Relaxed structures from a DFT study of an adlayer of CH2CHCHCH2 on Rh(211)

They can include metastable forms and reference structures, such as a clean host or a free molecule. Learned potentials proposed many of the starting structures, and made any amorphous part.

A slab (C20H30Rh72), relaxed in rev-vdW-DF2 with the first 36 atoms held:
122
Lattice="10.4379 0 0 -2.0876 10.227 0 0 0 27.5" pbc="T T F"
Rh 9.394 0.852 6
Rh 7.307 2.557 6
Rh 5.219 4.261 6
Rh 3.131 5.966 6
Rh 1.044 7.67 6
Rh -1.044 9.375 6
Rh 3.479 0 6.778
Rh 1.392 1.704 6.778
Rh -0.696 3.409 6.778
Rh 7.654 5.114 6.778
Rh 5.567 6.818 6.778
Rh 3.479 8.523 6.778
Rh 5.915 0.852 7.556
Rh 3.827 2.557 7.556
Rh 1.74 4.261 7.556
Rh -0.348 5.966 7.556
Rh 8.002 7.67 7.556
Rh 5.915 9.375 7.556
Rh 0 0 8.334
Rh 8.35 1.704 8.334
Rh 6.263 3.409 8.334
Rh 4.175 5.114 8.334
Rh 2.088 6.818 8.334
Rh 0 8.523 8.334
Rh 2.436 0.852 9.112
Rh 0.348 2.557 9.112
Rh 8.698 4.261 9.112
Rh 6.611 5.966 9.112
Rh 4.523 7.67 9.112
Rh 2.436 9.375 9.112
Rh 6.959 0 9.89
Rh 4.871 1.704 9.89
Rh 2.783 3.409 9.89
Rh 0.696 5.114 9.89
Rh -1.392 6.818 9.89
Rh 6.959 8.523 9.89
Rh 9.38 0.841 10.65
Rh 7.302 2.544 10.647
Rh 5.218 4.256 10.638
Rh 1.044 7.659 10.648
Rh -1.043 9.372 10.63
Rh 3.119 5.958 10.67
Rh 1.377 1.702 11.404
Rh 9.735 3.404 11.429
Rh 7.651 5.091 11.429
Rh 5.574 6.793 11.434
Rh 3.472 8.502 11.393
Rh 1.381 10.213 11.407
Rh 5.917 0.836 12.224
Rh 3.811 2.564 12.193
Rh -0.334 5.966 12.203
Rh 7.983 7.67 12.2
Rh 5.912 9.372 12.218
Rh 1.725 4.264 12.257
Rh 8.354 1.711 12.982
Rh 6.251 3.379 12.969
Rh 4.173 5.084 12.981
Rh -0.028 8.525 12.977
Rh 8.343 10.199 12.966
Rh 2.07 6.824 13.152
Rh 2.413 0.842 13.713
Rh 8.727 4.242 13.734
Rh 4.543 7.649 13.677
Rh 2.422 9.401 13.701
Rh 0.332 2.491 13.765
Rh 6.577 5.887 13.836
Rh -1.387 6.882 14.405
Rh 6.968 0.038 14.496
Rh 4.843 1.695 14.469
Rh 2.781 3.394 14.54
Rh 6.939 8.478 14.531
Rh 0.633 5.066 14.684
C 2.385 7.533 15.151
H 10.111 0.58 15.437
H 2.082 8.603 15.424
H 3.924 5.478 15.511
H 3.45 7.408 15.479
C 0.377 1.403 15.581
C 1.764 0.969 15.742
H 5.796 4.038 15.666
C 6.198 5.054 15.761
C 8.563 4.138 15.865
C 7.592 5.196 15.913
C 1.513 6.635 15.922
H -0.135 10.123 15.939
H 8.203 3.108 15.965
C 3.264 4.803 16.059
C 2.719 1.936 16.276
H 0.02 2.133 16.316
H 5.573 5.744 16.324
C 4.113 1.535 16.445
C -0.557 4.505 16.374
C 1.995 5.381 16.414
H 7.949 6.125 16.379
C 7.42 0.733 16.468
H 8.464 1.049 16.515
H 0.682 7.109 16.456
C 6.006 8.508 16.535
C 5.016 9.58 16.547
C 7.412 8.684 16.619
H 4.268 0.465 16.661
H 5.601 7.516 16.748
H 6.704 1.464 16.84
H 7.825 9.668 16.848
H -0.021 3.705 16.893
H 3.775 4.255 16.858
H 4.008 9.291 16.865
H 2.303 2.683 16.967
H -0.588 5.406 17.006
H 8.017 7.869 17.016
H 4.703 2.176 17.116
H 1.514 4.985 17.311
H 1.158 9.274 18.503
C 0.145 8.985 18.787
H -0.608 9.778 18.8
H 0.614 6.949 19.077
C -0.167 7.718 19.106
C 8.943 7.274 19.485
H 8.17 8.048 19.552
H 9.364 5.197 19.669
C 8.619 5.994 19.733
H 7.605 5.702 20.006

A slab (C20H30Rh72), relaxed in rev-vdW-DF2 with the first 36 atoms held:
122
Lattice="10.4379 0 0 -2.0876 10.227 0 0 0 27.5" pbc="T T F"
Rh 9.394 0.852 6
Rh 7.307 2.557 6
Rh 5.219 4.261 6
Rh 3.131 5.966 6
Rh 1.044 7.67 6
Rh -1.044 9.375 6
Rh 3.479 0 6.778
Rh 1.392 1.704 6.778
Rh -0.696 3.409 6.778
Rh 7.654 5.114 6.778
Rh 5.567 6.818 6.778
Rh 3.479 8.523 6.778
Rh 5.915 0.852 7.556
Rh 3.827 2.557 7.556
Rh 1.74 4.261 7.556
Rh -0.348 5.966 7.556
Rh 8.002 7.67 7.556
Rh 5.915 9.375 7.556
Rh 0 0 8.334
Rh 8.35 1.704 8.334
Rh 6.263 3.409 8.334
Rh 4.175 5.114 8.334
Rh 2.088 6.818 8.334
Rh 0 8.523 8.334
Rh 2.436 0.852 9.112
Rh 0.348 2.557 9.112
Rh 8.698 4.261 9.112
Rh 6.611 5.966 9.112
Rh 4.523 7.67 9.112
Rh 2.436 9.375 9.112
Rh 6.959 0 9.89
Rh 4.871 1.704 9.89
Rh 2.783 3.409 9.89
Rh 0.696 5.114 9.89
Rh -1.392 6.818 9.89
Rh 6.959 8.523 9.89
Rh 9.38 0.839 10.648
Rh 5.215 4.255 10.636
Rh 3.118 5.96 10.648
Rh 1.036 7.66 10.643
Rh -1.048 9.367 10.633
Rh 7.3 2.547 10.65
Rh 1.396 1.682 11.419
Rh 9.738 3.397 11.392
Rh 7.634 5.108 11.427
Rh 5.562 6.812 11.424
Rh 3.472 8.525 11.424
Rh 1.387 10.211 11.453
Rh 3.826 2.54 12.208
Rh 1.734 4.272 12.219
Rh -0.328 5.95 12.229
Rh 8.008 7.668 12.181
Rh 5.922 9.385 12.237
Rh 5.905 0.835 12.252
Rh -0.016 8.497 12.933
Rh 10.42 0.005 12.979
Rh 8.345 1.706 13.024
Rh 6.265 3.422 12.983
Rh 4.187 5.132 12.965
Rh 2.092 6.804 12.986
Rh 0.328 2.53 13.66
Rh 8.668 4.244 13.671
Rh 4.518 7.685 13.683
Rh 2.35 0.818 13.87
Rh 6.588 5.965 13.851
Rh 2.422 9.326 13.882
Rh 2.793 3.451 14.428
Rh -1.363 6.784 14.425
Rh 4.928 1.788 14.495
Rh 6.976 8.479 14.468
Rh 6.954 0.054 14.566
Rh 0.571 4.976 14.637
H -0.403 8.919 15.326
H 4.625 4.955 15.369
H 1.482 7.312 15.524
C 0.222 9.765 15.611
C 2.153 8.162 15.697
H 6.142 3.794 15.763
C 3.659 4.755 15.818
C 1.668 0.751 15.929
C 1.614 9.459 15.879
H 0.575 0.761 15.976
H 8.494 3.152 16.021
H 3.088 5.652 16.039
C 6.523 6.119 15.999
C 5.853 2.801 16.099
H 3.097 7.902 16.181
H 6.91 10.023 16.157
H 0.629 2.923 16.302
H 7.324 5.431 16.284
C 8.082 0.353 16.355
H 5.567 5.778 16.398
C 6.75 7.513 16.367
H 2.182 10.194 16.444
H 6.658 2.216 16.522
C 3.487 3.529 16.506
C 0.076 3.855 16.459
C -1.249 7.146 16.484
C 8.066 8.031 16.504
H 8.295 1.382 16.647
H 2.17 1.478 16.564
C 4.546 2.556 16.571
H 4.665 8.905 16.673
C 9.094 3.67 16.781
C 0.784 5.012 16.828
H -0.3 7.572 16.817
H 8.971 6.162 16.903
H 5.961 8.015 16.918
H 8.215 9.039 16.899
C 4.834 9.962 16.871
H 1.827 4.975 17.103
H 4.385 1.717 17.248
H 2.659 3.379 17.202
H 0.255 5.812 17.328
C 8.53 4.07 17.932
C 6.16 0.201 18.02
H 7.47 3.908 18.135
H 3.126 9.912 18.215
H 9.118 4.565 18.708
H 7.561 1.584 18.846
C 6.592 1.091 18.934
H 5.99 1.331 19.811
